Relaxed structures from a DFT study of these cases:
- Al on Ga's site with added F near the interface of amorphous SiO2 on amorphous InGaZnO4 (model 2)
- Al on Ga's site near the interface of amorphous SiO2 on amorphous InGaZnO4 (model 2)

They can include metastable forms and reference structures, such as a clean host or a free molecule. Learned potentials proposed many of the starting structures, and made any amorphous part.

A periodic cell (AlGa19In20O150Si35Zn20, charge +2), relaxed in r2SCAN:
245
Lattice="11 0 0 0 11 0 0 0 26.7144" pbc="T T T"
In 8.348 5.726 0.03
In 0.009 9.059 0.094
Zn 9.015 1.189 0.227
O 6.981 1.437 0.177
O 3.535 9.061 0.182
O 7.234 3.926 0.539
Zn 10.726 3.537 0.604
O 6.707 6.886 0.75
Zn 5.878 0.134 0.936
O 6.813 9.468 0.918
Ga 2.565 10.536 1.127
O 9.744 10.599 1.069
Zn 2.659 7.586 1.254
O 9.768 7.907 1.381
Zn 2.347 2.562 1.692
O 3.94 6.246 1.685
O 4.241 0.065 1.821
O 9.546 2.429 1.804
O 1.453 9.204 1.839
O 1.021 4.085 2.016
O 9.077 5.361 2.062
O 1.637 0.862 2.217
Zn 10.707 6.562 2.333
In 8.455 9.242 2.318
Zn 10.554 0.758 2.484
In 7.882 3.443 2.579
In 5.713 6.653 2.582
O 1.49 6.859 2.924
O 3.498 3.309 2.981
In 2.822 5.245 3.175
O 6.606 2.03 3.421
O 7.457 7.644 3.468
Ga 4.586 10.265 3.482
O 6.753 5.072 3.63
O 8.981 10.862 3.565
Ga 1.619 8.61 3.657
O 3.532 8.771 3.716
In 0.055 3.621 3.789
Ga 8.492 5.994 3.812
O 6.4 10.197 3.767
Zn 4.799 2.395 4.017
O 0.128 1.63 4.235
Zn 1.925 0.873 4.33
O 9.136 4.063 4.386
O 4.433 6.252 4.402
O 10.076 6.726 4.407
O 3.879 0.617 4.53
Ga 7.327 0.693 4.486
O 0.886 10.034 4.644
O 1.537 4.665 5.056
Zn 6.901 8.659 5.14
Zn 10.061 0.009 5.2
Ga 5.73 5.144 5.315
Ga 3.722 7.716 5.437
O 1.79 7.798 5.531
O 4.568 3.642 5.6
O 8.658 1.304 5.696
O 5.048 9.011 5.956
O 8.391 9.544 6.047
Ga 2.759 3.648 6.114
In 0.241 6.349 6.112
O 6.635 6.731 6.127
O 6.212 0.958 6.245
O 2.293 1.839 6.204
In 9.021 3.267 6.395
O 7.04 4.225 6.389
In 4.349 0.035 6.541
Ga 1.103 9.479 6.484
O 10.992 10.992 6.933
O 3.957 6.679 7.009
O 9.542 5.321 7.099
Zn 6.128 2.712 7.255
Ga 7.728 5.799 7.322
O 2.699 9.9 7.27
Zn 7.871 0.414 7.359
Ga 0.879 1.524 7.407
O 10.859 3.038 7.397
O 10.874 8.329 7.441
Zn 5.545 7.729 7.503
Ga 9.049 8.83 7.583
O 2.799 4.124 7.879
O 7.997 2.305 8.131
O 1.052 6.093 8.163
Ga 2.956 5.976 8.358
O 8.193 7.398 8.353
O 4.407 0.649 8.597
Zn 10.942 4.536 8.637
O 8.369 10.128 8.765
Zn 3.358 2.552 8.883
O 5.363 3.084 8.98
O 5.418 8.791 9.015
O 1.691 1.5 9.063
O 7.198 5.219 9.058
Ga 0.655 7.825 9.228
In 3.524 9.716 9.195
O 2.558 7.742 9.526
Ga 8.587 2.701 9.826
O 4.194 5.793 9.767
Ga 8.7 6.168 9.827
Ga 5.649 4.662 9.925
O 0.492 9.59 10.012
Zn 9.806 10.577 10.044
O 9.974 1.516 10.09
O 9.505 4.379 10.142
O 10.313 7.079 10.226
In 6.99 8.934 10.329
In 5.226 1.346 10.487
Ga 0.692 2 10.515
O 3.702 2.747 10.855
O 1.094 3.785 10.903
O 7.332 2.143 11.09
Ga 3.696 7.043 11.141
O 3.475 10.607 11.071
O 7.867 7.118 11.177
O 6.065 10.621 11.308
O 8.698 9.74 11.513
Al 2.704 3.895 11.694
O 5.926 4.741 11.737
In 1.546 10.098 11.738
O 5.299 7.867 11.848
Zn 10.584 4.629 11.924
O 0.885 1.08 12.079
O 2.995 5.606 12.189
In 9.639 7.959 12.253
O 2.697 8.235 12.255
In 7.572 0.373 12.489
Zn 6.937 3.388 12.676
O 10.799 6.303 12.777
In 6.692 6.403 12.785
In 4.37 9.621 12.786
Zn 1.472 7.032 13.188
O 0.298 9.039 13.28
O 2.599 3.379 13.367
O 6.137 1.855 13.467
O 8.1 4.737 13.503
O 10.353 3.473 13.607
O 9 0.737 13.816
O 8.179 7.566 13.824
O 2.436 10.457 13.783
In 0.948 2.083 13.879
O 5.638 10.487 14.153
In 3.465 5.027 14.256
O 5.265 6.195 14.384
Si 1.126 9.833 14.477
Si 9.178 4.105 14.575
Si 5.6 0.999 14.754
O 0.166 0.058 14.974
O 2.17 6.477 15.048
Si 9.519 10.993 15.125
O 4.133 1.5 15.233
O 8.943 9.509 15.296
O 8.294 3.033 15.408
Si 8.163 8.109 15.354
O 4.015 8.218 15.57
O 1.634 2.48 15.712
O 9.844 5.038 15.739
Si 5.288 7.214 15.687
O 1.417 8.878 15.733
O 6.589 8.128 15.763
O 6.599 1.163 16.028
Si 2.517 7.742 16.038
Si 3.151 2.39 16.146
O 3.875 3.959 16.145
O 9.191 0.799 16.473
Si 7.986 1.87 16.485
O 8.873 7.258 16.505
O 5.076 6.203 16.93
Si 9.384 5.845 17.081
Si 4.641 4.728 17.424
O 2.553 7.5 17.614
O 3.144 1.929 17.676
O 5.907 3.873 17.853
O 8.203 5.078 17.875
O 7.982 2.433 17.993
O 10.534 6.157 18.171
O 0.73 0.771 18.428
Si 7.391 3.836 18.509
O 3.621 4.822 18.642
Si 2.004 1.755 18.806
Si 2.567 7.91 19.187
O 1.39 3.174 19.272
O 9.845 9.77 19.29
O 2.978 9.447 19.45
Si 10.842 0.041 19.59
Si 10.844 6.541 19.726
O 1.116 7.529 19.759
O 2.881 1.067 19.986
O 3.637 7.034 20.001
O 7.367 3.869 20.118
Si 3.79 5.444 20.142
O 9.921 1.127 20.39
O 0.125 5.144 20.519
O 9.683 7.416 20.465
Si 2.549 10.585 20.534
Si 9.283 8.979 20.638
O 0.952 10.489 20.648
Si 1.257 3.987 20.666
O 5.256 5.238 20.711
O 2.657 4.728 21.035
O 7.692 9.037 21.012
Si 6.498 4.461 21.354
Si 9.395 0.58 21.831
O 0.987 2.869 21.807
O 9.817 9.966 21.878
O 7.773 0.532 21.953
O 3.183 10.45 21.99
O 7.365 5.502 22.208
O 5.883 3.277 22.267
Si 7.235 10.006 22.26
O 5.645 9.877 22.362
O 10.046 1.509 22.982
Si 4.385 10.617 23.029
Si 0.466 2.266 23.198
O 4.836 1.127 23.371
O 9.617 4.967 23.404
O 8.863 7.393 23.404
Si 8.265 5.875 23.489
Si 5.296 2.644 23.608
O 7.822 9.704 23.759
O 1.391 1.219 24.055
O 3.95 3.39 24.199
O 0.484 3.481 24.26
O 0.928 6.024 24.307
Si 8.873 8.659 24.41
O 3.886 9.944 24.413
Si 10.777 4.896 24.498
O 6.444 2.796 24.763
O 3.208 7.369 24.845
O 7.513 5.614 24.873
O 10.288 9.221 24.896
Si 2.043 6.39 25.417
Si 4.003 8.677 25.391
O 5.586 8.335 25.478
Si 1.204 1.279 25.671
Si 3.459 3.544 25.725
O 8.182 8.129 25.822
O 2.74 4.974 25.945
O 10.216 4.919 26.051
O 10.784 1.837 26.227
O 2.375 2.377 26.283
O 1.528 10.828 26.313
Si 6.349 2.888 26.375
O 1.289 7.168 26.627
Si 6.75 8.234 26.558
O 4.751 3.181 26.69

A periodic cell (AlGa19In20O150Si35Zn20), relaxed in HSE06:
245
Lattice="11 0 0 0 11 0 0 0 26.7144" pbc="T T T"
In 8.336 5.684 0.045
O 6.946 1.398 0.132
In 0.001 9.045 0.081
O 3.533 9.076 0.127
Zn 9.006 1.146 0.208
O 7.222 3.891 0.525
Zn 10.699 3.512 0.625
O 6.721 6.869 0.734
Zn 5.874 0.094 0.946
O 6.823 9.438 0.914
O 9.749 10.557 0.986
Ga 2.546 10.545 1.11
Zn 2.686 7.588 1.233
O 9.789 7.865 1.355
O 9.487 2.394 1.747
Zn 2.328 2.595 1.734
O 3.985 6.279 1.715
O 4.23 0.033 1.81
O 1.468 9.191 1.813
O 0.968 4.089 2.034
O 9.047 5.334 2.053
O 1.633 0.876 2.156
Zn 10.731 6.534 2.326
In 8.52 9.241 2.273
Zn 10.556 0.763 2.431
In 7.897 3.436 2.593
In 5.748 6.672 2.598
O 1.51 6.849 2.943
O 3.509 3.367 2.975
In 2.873 5.291 3.213
O 6.601 2.038 3.398
O 7.475 7.655 3.457
Ga 4.556 10.291 3.496
O 8.932 10.829 3.538
O 6.762 5.087 3.648
Ga 1.634 8.607 3.639
O 3.529 8.786 3.734
In 0.092 3.645 3.85
Ga 8.5 5.994 3.8
O 6.354 10.213 3.777
Zn 4.8 2.427 4.029
O 0.157 1.665 4.229
Zn 1.91 0.842 4.263
Ga 7.364 0.679 4.415
O 9.15 4.062 4.374
O 4.453 6.294 4.423
O 10.085 6.7 4.398
O 3.853 0.652 4.519
O 0.917 10.03 4.618
Zn 10.09 0.129 5.149
O 1.55 4.677 5.092
Zn 6.877 8.7 5.122
Ga 5.738 5.168 5.334
O 1.785 7.81 5.543
Ga 3.717 7.75 5.461
O 8.609 1.347 5.649
O 4.558 3.695 5.587
O 5.027 9.042 5.979
In 0.253 6.378 6.102
O 6.634 6.736 6.148
O 8.302 9.577 6.112
Ga 2.774 3.658 6.152
O 6.153 0.986 6.281
O 2.358 1.849 6.292
In 9.002 3.251 6.382
O 7.04 4.234 6.415
In 4.293 0.106 6.546
Ga 1.095 9.515 6.468
O 0.006 0.01 6.923
O 3.945 6.721 7.035
O 9.543 5.328 7.075
Zn 7.843 0.393 7.291
Zn 6.162 2.704 7.305
Ga 7.731 5.801 7.33
O 2.693 9.905 7.281
Ga 0.889 1.529 7.417
O 10.859 3.041 7.357
O 10.866 8.355 7.439
Zn 5.547 7.765 7.499
Ga 9.043 8.845 7.582
O 2.811 4.165 7.905
O 8.055 2.29 8.138
O 1.039 6.121 8.161
O 8.213 7.399 8.349
Ga 2.951 6 8.373
O 4.386 0.634 8.629
Zn 10.893 4.564 8.556
O 8.372 10.129 8.789
Zn 3.315 2.579 8.922
O 5.39 3.083 9.029
O 1.64 1.525 9.099
O 7.196 5.25 9.077
O 5.423 8.758 9.067
Ga 0.641 7.836 9.222
In 3.546 9.71 9.187
O 2.546 7.746 9.546
Ga 8.603 2.715 9.818
O 4.187 5.803 9.794
Ga 8.695 6.203 9.829
Ga 5.646 4.671 9.93
O 0.49 9.589 10.037
Zn 9.825 10.593 10.029
O 9.517 4.403 10.127
O 9.958 1.527 10.199
O 10.303 7.104 10.238
In 7.034 8.999 10.294
In 5.237 1.375 10.445
Ga 0.687 1.999 10.568
O 3.704 2.729 10.907
O 1.099 3.758 11.017
O 7.357 2.179 11.11
O 3.463 10.553 11.08
Ga 3.674 7.044 11.158
O 7.851 7.161 11.178
O 6.085 10.665 11.295
O 8.711 9.757 11.526
Al 2.723 3.867 11.748
In 1.547 10.081 11.749
O 5.938 4.769 11.751
Zn 10.59 4.671 11.923
O 5.257 7.858 11.906
O 0.907 1.065 12.127
O 3 5.591 12.215
In 9.632 7.96 12.247
O 2.666 8.216 12.279
In 7.622 0.424 12.428
Zn 6.919 3.401 12.686
O 10.741 6.312 12.838
In 6.674 6.437 12.774
In 4.362 9.622 12.768
Zn 1.43 7.024 13.189
O 0.28 9.052 13.297
O 2.628 3.392 13.436
O 6.186 1.831 13.49
O 10.338 3.447 13.626
O 8.077 4.725 13.571
O 8.146 7.585 13.834
O 2.432 10.44 13.804
O 8.949 0.663 13.876
In 0.959 2.108 13.888
O 5.572 10.47 14.175
In 3.477 5.065 14.257
O 5.278 6.203 14.42
Si 1.118 9.83 14.485
Si 9.174 4.075 14.595
Si 5.61 0.977 14.75
O 0.157 0.041 15.008
O 2.175 6.476 15.067
O 4.163 1.533 15.234
Si 9.518 10.945 15.165
Si 8.155 8.083 15.371
O 8.986 9.45 15.38
O 8.313 2.999 15.451
O 4.017 8.213 15.613
O 1.644 2.446 15.731
Si 5.293 7.221 15.714
O 1.417 8.873 15.744
O 9.865 4.985 15.77
O 6.588 8.14 15.805
O 6.598 1.12 16.04
Si 2.514 7.74 16.042
Si 3.168 2.404 16.135
O 3.872 3.979 16.156
O 9.18 0.752 16.513
Si 7.98 1.823 16.498
O 8.822 7.178 16.508
O 5.09 6.209 16.96
Si 9.395 5.801 17.09
Si 4.655 4.729 17.425
O 2.541 7.483 17.619
O 3.179 1.945 17.669
O 5.928 3.878 17.835
O 8.26 5.016 17.928
O 7.951 2.379 18.012
O 10.551 6.166 18.16
O 0.768 0.774 18.412
Si 7.395 3.796 18.517
O 3.656 4.812 18.661
Si 2.038 1.758 18.789
Si 2.579 7.899 19.18
O 1.421 3.169 19.271
O 9.886 9.77 19.256
O 2.994 9.437 19.425
Si 10.876 0.042 19.564
Si 10.861 6.537 19.712
O 1.138 7.514 19.77
O 2.916 1.057 19.959
O 3.655 7.035 19.996
O 7.34 3.834 20.122
Si 3.806 5.447 20.151
O 9.949 1.126 20.35
O 9.706 7.424 20.438
O 0.136 5.135 20.494
Si 2.579 10.579 20.506
Si 9.312 8.987 20.6
O 0.983 10.493 20.622
Si 1.272 3.986 20.659
O 5.261 5.246 20.742
O 2.66 4.742 21.031
O 7.724 9.049 20.962
Si 6.493 4.437 21.364
Si 9.418 0.585 21.79
O 1 2.871 21.794
O 9.844 9.976 21.829
O 7.799 0.532 21.898
O 3.227 10.434 21.948
O 7.372 5.458 22.216
Si 7.277 10.007 22.224
O 5.867 3.249 22.253
O 5.688 9.875 22.314
O 10.055 1.517 22.936
Si 4.423 10.594 22.996
Si 0.471 2.271 23.187
O 4.858 1.101 23.348
O 9.629 4.989 23.401
O 8.814 7.392 23.365
Si 8.263 5.867 23.496
Si 5.295 2.621 23.604
O 7.874 9.722 23.712
O 1.388 1.227 24.034
O 3.947 3.357 24.176
O 0.473 3.487 24.231
O 0.942 6.009 24.297
Si 8.885 8.642 24.39
O 3.923 9.904 24.354
Si 10.778 4.899 24.505
O 6.443 2.787 24.746
O 3.223 7.357 24.8
O 7.528 5.606 24.878
O 10.318 9.138 24.858
Si 2.066 6.386 25.396
Si 4.015 8.661 25.367
O 5.593 8.311 25.469
Si 1.205 1.286 25.659
Si 3.46 3.529 25.704
O 8.172 8.144 25.788
O 2.779 4.975 25.905
O 10.212 4.909 26.043
O 10.783 1.841 26.188
O 2.366 2.392 26.251
O 1.543 10.834 26.27
Si 6.344 2.857 26.364
O 1.324 7.156 26.602
Si 6.758 8.217 26.551
O 4.748 3.161 26.657

A periodic cell (AlGa19In20O150Si35Zn20, charge -1, net moment 1 μB), relaxed in HSE06:
245
Lattice="11 0 0 0 11 0 0 0 26.7144" pbc="T T T"
O 6.94 1.395 0.11
In 8.343 5.697 0.063
In 10.994 9.034 0.075
O 3.519 9.066 0.116
Zn 9.001 1.132 0.201
O 7.218 3.894 0.511
Zn 10.69 3.501 0.627
O 6.714 6.878 0.725
O 6.821 9.449 0.907
Zn 5.883 0.113 0.981
O 9.746 10.542 0.975
Ga 2.537 10.539 1.105
Zn 2.672 7.578 1.237
O 9.77 7.837 1.322
O 9.468 2.378 1.725
O 3.978 6.274 1.709
O 4.221 0.024 1.803
Zn 2.313 2.59 1.753
O 1.454 9.185 1.802
O 0.957 4.072 2.027
O 1.62 0.867 2.141
O 9.036 5.322 2.054
Zn 10.714 6.534 2.344
In 8.518 9.225 2.273
Zn 10.541 0.761 2.433
In 7.891 3.43 2.591
In 5.737 6.677 2.599
O 3.533 3.372 2.942
O 1.504 6.847 2.933
In 2.873 5.286 3.22
O 6.592 2.015 3.369
O 7.471 7.651 3.451
Ga 4.546 10.283 3.495
O 8.929 10.822 3.53
O 6.747 5.081 3.644
Ga 1.625 8.603 3.638
O 3.521 8.779 3.721
Ga 8.487 5.982 3.81
O 6.347 10.206 3.767
In 0.092 3.655 3.868
Zn 4.798 2.422 4.018
O 0.149 1.664 4.219
Zn 1.898 0.834 4.261
Ga 7.355 0.672 4.412
O 9.133 4.059 4.371
O 4.447 6.293 4.428
O 10.075 6.704 4.39
O 3.843 0.651 4.507
O 0.906 10.029 4.614
Zn 10.084 0.128 5.148
O 1.57 4.676 5.09
Zn 6.87 8.694 5.121
Ga 5.734 5.163 5.335
Ga 3.711 7.747 5.463
O 1.782 7.813 5.539
O 8.602 1.346 5.642
O 4.562 3.681 5.583
O 5.017 9.043 5.973
In 0.253 6.37 6.099
O 8.294 9.575 6.111
Ga 2.78 3.648 6.154
O 6.632 6.737 6.151
O 6.146 0.983 6.274
O 2.36 1.837 6.299
In 8.998 3.25 6.384
O 7.032 4.234 6.425
In 4.276 0.115 6.542
Ga 1.088 9.511 6.468
O 10.998 0.008 6.925
O 3.941 6.723 7.044
O 9.535 5.327 7.09
Zn 7.834 0.391 7.285
Zn 6.152 2.7 7.308
Ga 7.723 5.801 7.34
O 2.684 9.906 7.283
Ga 0.887 1.524 7.422
O 10.857 3.036 7.362
O 10.865 8.351 7.446
Zn 5.541 7.773 7.5
Ga 9.043 8.841 7.578
O 2.818 4.154 7.908
O 8.053 2.286 8.139
O 1.045 6.121 8.182
Ga 2.954 5.987 8.378
O 8.206 7.406 8.363
O 4.379 0.638 8.63
Zn 10.89 4.566 8.552
O 8.377 10.132 8.787
Zn 3.318 2.568 8.924
O 5.397 3.074 9.044
O 1.635 1.52 9.108
O 7.193 5.251 9.093
O 5.421 8.763 9.074
Ga 0.647 7.831 9.228
In 3.54 9.712 9.187
O 2.555 7.748 9.568
Ga 8.603 2.72 9.816
O 4.182 5.791 9.806
Ga 8.697 6.204 9.835
Ga 5.644 4.664 9.942
O 0.506 9.589 10.042
Zn 9.843 10.591 10.011
O 9.516 4.405 10.139
O 9.953 1.527 10.211
O 10.306 7.107 10.253
In 7.05 9.004 10.278
In 5.225 1.359 10.456
Ga 0.682 2.002 10.573
O 3.699 2.731 10.915
O 1.095 3.756 11.041
O 7.366 2.185 11.12
O 3.473 10.57 11.086
Ga 3.668 7.054 11.154
O 7.856 7.165 11.189
O 6.097 10.655 11.319
O 8.733 9.763 11.524
Al 2.724 3.874 11.752
O 5.928 4.766 11.771
In 1.556 10.086 11.758
Zn 10.585 4.68 11.922
O 5.253 7.847 11.916
O 0.9 1.066 12.135
O 2.987 5.603 12.22
In 9.639 7.964 12.248
O 2.672 8.231 12.296
In 7.663 0.438 12.404
Zn 6.915 3.398 12.692
In 6.673 6.441 12.775
In 4.388 9.631 12.755
O 10.739 6.312 12.858
Zn 1.428 7.036 13.187
O 0.285 9.053 13.32
O 2.642 3.401 13.446
O 6.204 1.815 13.5
O 10.336 3.441 13.638
O 8.07 4.72 13.594
O 8.146 7.589 13.847
O 2.429 10.462 13.818
O 8.938 0.656 13.906
In 0.972 2.115 13.886
In 3.486 5.085 14.25
O 5.55 10.458 14.213
O 5.286 6.215 14.44
Si 1.123 9.84 14.498
Si 9.175 4.068 14.605
Si 5.616 0.969 14.757
O 0.157 0.044 15.032
O 2.18 6.486 15.076
O 4.176 1.552 15.237
Si 9.521 10.94 15.186
Si 8.159 8.082 15.382
O 9 9.442 15.411
O 8.319 2.996 15.475
O 4.024 8.22 15.647
O 1.649 2.454 15.736
Si 5.301 7.23 15.732
O 9.873 4.977 15.78
O 6.596 8.149 15.83
O 1.429 8.889 15.763
O 6.596 1.115 16.057
Si 3.175 2.418 16.13
Si 2.517 7.746 16.052
O 3.877 3.993 16.162
O 9.179 0.743 16.538
Si 7.979 1.815 16.511
O 8.82 7.168 16.518
O 5.105 6.217 16.981
Si 9.401 5.794 17.094
Si 4.66 4.737 17.429
O 2.534 7.475 17.63
O 3.186 1.955 17.667
O 5.929 3.882 17.847
O 8.272 5.009 17.942
O 7.946 2.371 18.028
O 10.559 6.165 18.162
O 0.771 0.777 18.401
Si 7.397 3.793 18.525
O 3.657 4.817 18.665
Si 2.041 1.764 18.778
Si 2.577 7.899 19.186
O 9.89 9.768 19.242
O 1.421 3.173 19.264
O 2.994 9.437 19.424
Si 10.876 0.044 19.549
Si 10.863 6.537 19.713
O 1.136 7.518 19.782
O 2.915 1.06 19.95
O 3.651 7.036 20.008
O 7.342 3.836 20.13
Si 3.806 5.448 20.154
O 9.945 1.128 20.331
O 9.702 7.425 20.431
O 0.137 5.136 20.496
Si 2.578 10.584 20.5
Si 9.31 8.989 20.587
O 0.982 10.498 20.612
Si 1.272 3.983 20.656
O 5.261 5.25 20.745
O 7.721 9.053 20.944
O 2.66 4.737 21.031
Si 6.489 4.436 21.369
Si 9.411 0.589 21.772
O 0.997 2.861 21.781
O 9.841 9.981 21.812
O 7.792 0.535 21.869
O 3.225 10.441 21.94
O 5.856 3.241 22.242
O 7.363 5.454 22.228
Si 7.272 10.01 22.207
O 5.683 9.874 22.297
O 10.044 1.522 22.917
Si 4.421 10.59 22.992
Si 0.464 2.267 23.178
O 4.863 1.095 23.344
O 9.629 5.001 23.393
O 8.798 7.402 23.35
Si 8.261 5.874 23.502
Si 5.292 2.618 23.6
O 7.877 9.736 23.691
O 1.377 1.218 24.019
O 3.941 3.351 24.162
O 0.467 3.488 24.211
O 0.943 6.004 24.284
O 3.915 9.893 24.34
Si 8.878 8.651 24.38
Si 10.776 4.9 24.501
O 6.444 2.794 24.731
O 3.225 7.35 24.783
O 10.316 9.134 24.842
O 7.538 5.617 24.887
Si 2.068 6.381 25.386
Si 4.008 8.655 25.363
O 5.588 8.317 25.46
Si 1.2 1.278 25.649
Si 3.454 3.52 25.695
O 8.159 8.166 25.773
O 2.779 4.97 25.888
O 10.211 4.902 26.034
O 10.776 1.834 26.165
O 2.361 2.384 26.226
O 1.542 10.827 26.254
Si 6.345 2.859 26.354
Si 6.75 8.229 26.548
O 4.746 3.155 26.637
O 1.324 7.154 26.584

A periodic cell (AlFGa19In20O150Si35Zn20, charge -1), relaxed in r2SCAN:
246
Lattice="11 0 0 0 11 0 0 0 26.7144" pbc="T T T"
O 6.977 1.42 0.147
In 8.397 5.758 0.081
In 0 9.016 0.072
Zn 9.025 1.127 0.226
O 3.523 9.048 0.154
O 7.245 3.925 0.522
Zn 10.716 3.488 0.619
O 6.71 6.895 0.728
O 6.818 9.476 0.904
O 9.749 10.522 0.991
Zn 5.92 0.171 1.073
Ga 2.546 10.509 1.122
Zn 2.671 7.556 1.255
O 9.735 7.782 1.288
Zn 2.343 2.525 1.732
O 3.963 6.22 1.674
O 4.229 0.02 1.831
O 9.524 2.372 1.768
O 1.431 9.163 1.815
O 1.008 4.045 2.017
O 9.076 5.295 2.074
O 1.623 0.828 2.171
Zn 10.709 6.52 2.342
In 8.495 9.199 2.273
Zn 10.557 0.703 2.46
In 7.886 3.399 2.579
In 5.725 6.631 2.582
O 3.56 3.309 2.922
O 1.491 6.811 2.924
In 2.845 5.218 3.181
O 6.594 1.949 3.345
O 7.474 7.605 3.448
Ga 4.555 10.221 3.506
O 8.94 10.785 3.542
O 6.751 5.034 3.625
Ga 1.604 8.565 3.645
O 3.511 8.716 3.682
O 6.369 10.153 3.731
In 0.07 3.589 3.816
Ga 8.492 5.947 3.823
Zn 4.801 2.351 4.007
O 0.146 1.611 4.243
Zn 1.908 0.805 4.309
Ga 7.351 0.625 4.441
O 9.137 4.034 4.379
O 4.446 6.231 4.394
O 10.077 6.694 4.397
O 3.858 0.591 4.526
O 0.905 9.989 4.633
O 1.559 4.616 5.054
Zn 6.894 8.648 5.117
Zn 10.075 0.054 5.17
Ga 5.727 5.114 5.322
Ga 3.705 7.687 5.429
O 1.778 7.752 5.531
O 8.623 1.311 5.644
O 4.556 3.615 5.562
O 5.016 8.989 5.903
Ga 2.764 3.581 6.128
In 0.236 6.328 6.12
O 6.648 6.711 6.12
O 8.332 9.512 6.092
O 6.184 0.893 6.228
O 2.337 1.769 6.272
In 9.023 3.223 6.394
O 7.034 4.204 6.387
Ga 1.08 9.462 6.491
In 4.303 0.032 6.565
O 10.992 10.963 6.943
O 3.963 6.639 6.99
O 9.544 5.297 7.072
Zn 6.166 2.627 7.211
Zn 7.885 0.368 7.322
Ga 7.746 5.79 7.32
O 2.692 9.826 7.277
Ga 0.881 1.482 7.437
O 10.886 3.019 7.371
Zn 5.541 7.731 7.463
O 10.857 8.295 7.451
Ga 9.028 8.805 7.612
O 2.78 4.089 7.876
O 8.066 2.266 8.103
O 1.027 6.057 8.169
Ga 2.936 5.925 8.319
O 8.191 7.367 8.409
O 4.354 0.593 8.633
Zn 10.907 4.499 8.637
O 8.4 10.119 8.783
Zn 3.321 2.506 8.919
O 5.337 2.986 8.883
O 5.464 8.852 8.922
O 7.215 5.184 9.027
O 1.631 1.472 9.12
In 3.531 9.674 9.215
Ga 0.63 7.78 9.255
O 2.561 7.676 9.498
Ga 5.617 4.57 9.694
O 4.203 5.719 9.701
Ga 8.547 2.644 9.827
Ga 8.674 6.122 9.903
O 0.547 9.545 10.045
O 9.496 4.331 10.144
Zn 9.845 10.504 10.053
O 9.923 1.463 10.239
O 10.3 7.03 10.27
In 6.964 8.851 10.351
In 5.194 1.26 10.531
Ga 0.653 1.967 10.58
O 3.745 2.765 10.896
O 7.241 2.024 10.967
O 1.074 3.746 10.967
Ga 3.658 6.993 11.051
O 3.533 10.538 11.114
O 7.861 7.021 11.312
O 6.082 10.515 11.402
F 6.172 4.638 11.453
O 8.725 9.665 11.514
O 5.311 7.764 11.557
Al 2.694 3.856 11.745
In 1.607 10.065 11.793
Zn 10.574 4.647 11.959
O 0.949 1.051 12.135
O 3.021 5.582 12.132
O 2.704 8.188 12.221
In 7.676 0.442 12.334
In 9.605 7.893 12.356
In 4.468 9.403 12.828
O 10.803 6.279 12.904
In 6.563 6.495 12.948
Zn 1.484 7.049 13.217
O 0.281 9.02 13.33
O 6.163 1.751 13.431
O 2.56 3.458 13.443
Zn 6.701 3.542 13.361
O 8.246 4.802 13.449
O 10.402 3.436 13.67
O 8.949 0.702 13.836
In 1.01 2.091 13.921
O 2.445 10.354 13.855
O 5.586 4.956 13.971
O 8.08 7.689 13.971
O 5.086 7.59 14.143
In 3.596 5.14 14.218
O 5.5 10.433 14.281
Si 1.096 9.816 14.527
Si 9.241 4.152 14.567
Si 5.573 0.958 14.742
O 0.173 0.097 14.971
Si 9.534 0.039 15.148
O 2.386 6.676 15.062
O 4.162 1.612 15.219
O 8.218 3.131 15.366
Si 8.142 8.219 15.503
O 9.041 9.552 15.475
Si 5.22 7.785 15.735
O 1.635 2.441 15.795
O 9.902 5.023 15.795
O 1.286 8.897 15.841
O 6.6 1.175 16.002
O 6.649 8.412 16.129
Si 3.174 2.467 16.152
O 3.805 4.043 16.167
Si 2.486 7.871 16.187
O 3.92 8.649 16.165
O 9.222 0.94 16.448
Si 7.955 1.936 16.435
O 5.009 6.337 16.531
O 8.866 7.246 16.556
Si 9.467 5.873 17.111
Si 4.676 4.935 17.256
O 3.228 1.971 17.686
O 5.999 4.158 17.687
O 2.335 7.434 17.73
O 7.893 2.482 17.952
O 8.384 5.09 18.019
O 10.641 6.248 18.171
O 0.778 0.794 18.413
Si 7.391 3.916 18.471
O 3.766 5.029 18.574
Si 2.055 1.79 18.77
O 1.418 3.206 19.228
Si 2.506 7.945 19.253
O 9.91 9.781 19.262
O 2.907 9.498 19.433
Si 10.868 0.084 19.564
Si 10.856 6.567 19.751
O 2.911 1.115 19.98
O 3.651 7.138 20.044
O 1.111 7.561 19.96
O 7.258 3.868 20.078
Si 3.836 5.545 20.107
O 9.896 1.153 20.327
O 9.648 7.429 20.436
O 0.116 5.142 20.508
Si 2.55 10.645 20.531
Si 1.283 4.013 20.624
Si 9.295 9.005 20.597
O 0.953 10.602 20.683
O 5.254 5.335 20.786
O 2.679 4.78 20.933
O 7.701 9.089 20.954
Si 6.468 4.465 21.358
Si 9.403 0.612 21.785
O 1.046 2.893 21.776
O 9.821 9.996 21.833
O 7.783 0.566 21.925
O 3.214 10.471 21.965
O 5.837 3.266 22.241
O 7.388 5.434 22.233
Si 7.259 10.032 22.231
O 5.669 9.887 22.336
O 10.077 1.544 22.914
Si 4.405 10.611 23.021
Si 0.506 2.277 23.163
O 4.861 1.113 23.379
O 9.649 4.981 23.402
O 8.816 7.393 23.358
Si 8.281 5.86 23.508
Si 5.297 2.641 23.609
O 7.864 9.729 23.713
O 1.405 1.214 24.02
O 3.947 3.374 24.187
O 0.513 3.484 24.225
O 0.954 6.011 24.291
Si 8.882 8.65 24.381
O 3.886 9.914 24.373
Si 10.801 4.889 24.505
O 6.458 2.811 24.741
O 3.229 7.349 24.816
O 10.323 9.144 24.84
O 7.568 5.612 24.907
Si 2.068 6.377 25.407
Si 4.005 8.665 25.383
O 5.589 8.336 25.455
Si 1.213 1.259 25.649
Si 3.463 3.52 25.723
O 8.165 8.165 25.783
O 2.761 4.959 25.927
O 10.244 4.893 26.049
O 10.786 1.818 26.175
O 2.378 2.361 26.252
O 1.547 10.806 26.267
Si 6.37 2.882 26.366
Si 6.747 8.25 26.548
O 1.311 7.147 26.606
O 4.765 3.161 26.663
